Relaxed structures: Cmcm BaPd(111) on Fddd RuAl2(101)

2 cells of BaPd(111) on 2 of RuAl2(101), with [11-2] along [010]; the film is strained by +2.1% and −0.4% in the plane and −0.5% along its normal. The learned potential PET-MAD placed the film on the substrate, for up to three pairs of terminations. DFT then relaxed up to 6 Å on each side of the interface, with the rest of the substrate held and the rest of the film rigid, and the same atoms of each slab alone.

The interface (88 Al, 16 Ba, 16 Pd and 44 Ru atoms), relaxed in r2SCAN+rVV10:
164
Lattice="0 7.9625 0 -9.9517 0 0 0 0 46.08" pbc="T T F"
Al -6.382 3.375 6.53
Al -1.406 3.375 6.53
Al -8.874 6.576 6.531
Al -3.898 6.576 6.531
Al -6.28 0.454 6.656
Al -1.304 0.454 6.656
Al -8.767 1.532 6.661
Al -3.791 1.532 6.661
Ru -8.851 4.008 6.862
Ru -3.875 4.008 6.862
Ru -6.367 5.936 6.866
Ru -1.391 5.936 6.866
Al -4.992 2.662 8.715
Al -0.016 2.662 8.715
Al -7.48 7.287 8.714
Al -2.504 7.287 8.714
Ru -9.926 0.015 8.803
Ru -4.95 0.015 8.803
Ru -7.439 1.968 8.809
Ru -2.463 1.968 8.809
Al -7.392 4.578 8.775
Al -2.416 4.578 8.775
Al -9.88 5.37 8.774
Al -4.904 5.37 8.774
Al -8.506 0.626 10.821
Al -3.53 0.626 10.821
Al -6.018 1.363 10.822
Al -1.042 1.363 10.822
Al -8.55 3.335 10.82
Al -3.574 3.335 10.82
Al -6.063 6.616 10.82
Al -1.088 6.616 10.82
Ru -6.055 3.982 10.863
Ru -1.079 3.982 10.863
Ru -8.543 5.967 10.865
Ru -3.567 5.967 10.865
Ru -7.161 0 12.903
Ru -2.185 0 12.903
Ru -9.649 1.991 12.903
Ru -4.673 1.991 12.903
Al -7.161 2.621 12.903
Al -2.185 2.621 12.903
Al -9.649 4.611 12.903
Al -4.673 4.611 12.903
Al -7.161 5.342 12.903
Al -2.185 5.342 12.903
Al -9.649 7.332 12.903
Al -4.673 7.332 12.903
Al -5.782 0.63 14.975
Al -0.807 0.63 14.975
Al -8.27 1.36 14.975
Al -3.295 1.36 14.975
Al -5.782 3.351 14.975
Al -0.807 3.351 14.975
Ru -8.27 3.981 14.975
Ru -3.295 3.981 14.975
Ru -5.782 5.972 14.975
Ru -0.807 5.972 14.975
Al -8.27 6.602 14.975
Al -3.295 6.602 14.975
Ru -9.38 0 17.046
Ru -4.404 0 17.046
Ru -6.892 1.991 17.046
Ru -1.916 1.991 17.046
Al -9.38 2.621 17.046
Al -4.404 2.621 17.046
Al -6.892 4.611 17.046
Al -1.916 4.611 17.046
Al -9.38 5.342 17.046
Al -4.404 5.342 17.046
Al -6.892 7.332 17.046
Al -1.916 7.332 17.046
Al -8.002 0.63 19.117
Al -3.026 0.63 19.117
Al -5.514 1.36 19.117
Al -0.538 1.36 19.117
Al -8.002 3.351 19.117
Al -3.026 3.351 19.117
Ru -5.514 3.981 19.117
Ru -0.538 3.981 19.117
Ru -8.002 5.972 19.117
Ru -3.026 5.972 19.117
Al -5.514 6.602 19.117
Al -0.538 6.602 19.117
Ru -6.623 0 21.188
Ru -1.647 0 21.188
Ru -9.111 1.991 21.188
Ru -4.135 1.991 21.188
Al -6.623 2.621 21.188
Al -1.647 2.621 21.188
Al -9.111 4.611 21.188
Al -4.135 4.611 21.188
Al -6.623 5.342 21.188
Al -1.647 5.342 21.188
Al -9.111 7.332 21.188
Al -4.135 7.332 21.188
Ru -2.751 3.985 23.243
Ru -5.237 5.98 23.247
Ru -0.26 5.973 23.248
Al -5.266 0.621 23.273
Al -0.29 0.617 23.263
Al -7.753 1.38 23.265
Al -2.774 1.364 23.252
Al -5.238 3.344 23.257
Al -0.256 3.34 23.265
Ru -7.728 3.992 23.254
Al -7.713 6.63 23.275
Al -2.736 6.624 23.259
Ru -8.847 0.027 25.323
Ru -3.858 0.023 25.338
Ru -6.345 1.992 25.32
Ru -1.364 1.984 25.289
Al -3.817 2.646 25.319
Al -6.354 4.647 25.289
Al -1.387 4.594 25.326
Al -8.85 5.378 25.316
Al -3.854 5.385 25.295
Al -8.796 2.653 25.366
Al -6.315 7.348 25.414
Al -1.347 7.299 25.388
Ru -4.881 4.011 27.201
Ru -9.857 4.002 27.28
Ru -2.429 5.89 27.291
Ru -7.4 6.008 27.315
Al -7.594 0.59 27.41
Al -4.989 1.516 27.39
Al -0.128 1.5 27.363
Al -7.345 3.442 27.443
Al -2.562 0.399 27.479
Al -2.414 3.266 27.451
Al -9.872 6.511 27.514
Al -4.89 6.55 27.53
Pd -8.552 2.252 29.249
Pd -3.383 1.743 29.411
Pd -8.535 5.078 29.689
Pd -3.565 7.01 29.665
Ba -5.429 4.118 30.105
Ba -1.415 4.314 30.338
Ba -0.567 0.095 30.418
Ba -6.503 7.893 30.488
Pd -2.348 1.793 32.158
Pd -7.169 5.502 32.338
Ba -8.82 2.921 32.822
Ba -3.803 6.951 32.932
Pd -1.782 4.189 33.614
Pd -6.762 0.176 33.677
Ba -4.76 2.848 33.692
Ba -9.656 6.735 33.77
Pd -4.678 0.319 35.743
Pd -9.654 4.3 35.743
Ba -1.72 1.671 35.956
Ba -6.696 5.653 35.956
Ba -7.579 1.603 36.514
Ba -2.604 5.584 36.514
Pd -4.63 2.965 36.858
Pd -9.606 6.946 36.858
Pd -2.52 3.098 38.733
Pd -7.496 7.079 38.733
Ba -4.554 0.492 39.002
Ba -9.53 4.473 39.002
Pd -7.454 1.909 39.48
Pd -2.478 5.89 39.48
Ba -0.391 0.447 39.682
Ba -5.367 4.428 39.682

The strained slab of Cmcm BaPd(111) alone (16 Ba and 16 Pd atoms), relaxed in r2SCAN+rVV10:
32
Lattice="0 7.9625 0 -9.9517 0 0 0 0 23.04" pbc="T T F"
Ba -1.063 0.151 6.544
Ba -6.042 4.137 6.545
Pd -8.915 2.707 6.757
Pd -3.942 6.687 6.756
Ba -6.846 0.109 7.261
Ba -1.871 4.087 7.261
Pd -3.895 1.48 7.538
Pd -8.876 5.465 7.535
Pd -1.787 1.557 9.418
Pd -6.767 5.54 9.416
Ba -8.802 2.958 9.72
Ba -3.828 6.936 9.719
Ba -4.698 2.889 10.31
Ba -9.675 6.874 10.311
Pd -6.711 0.266 10.496
Pd -1.734 4.246 10.496
Pd -4.707 0.408 12.523
Pd -9.682 4.389 12.523
Ba -1.749 1.761 12.735
Ba -6.724 5.742 12.735
Ba -7.607 1.692 13.294
Ba -2.632 5.673 13.294
Pd -4.658 3.054 13.638
Pd -9.634 7.036 13.638
Pd -2.548 3.187 15.512
Pd -7.524 7.168 15.512
Ba -4.582 0.581 15.781
Ba -9.558 4.562 15.781
Pd -7.482 1.998 16.26
Pd -2.506 5.98 16.26
Ba -0.419 0.536 16.461
Ba -5.395 4.517 16.461
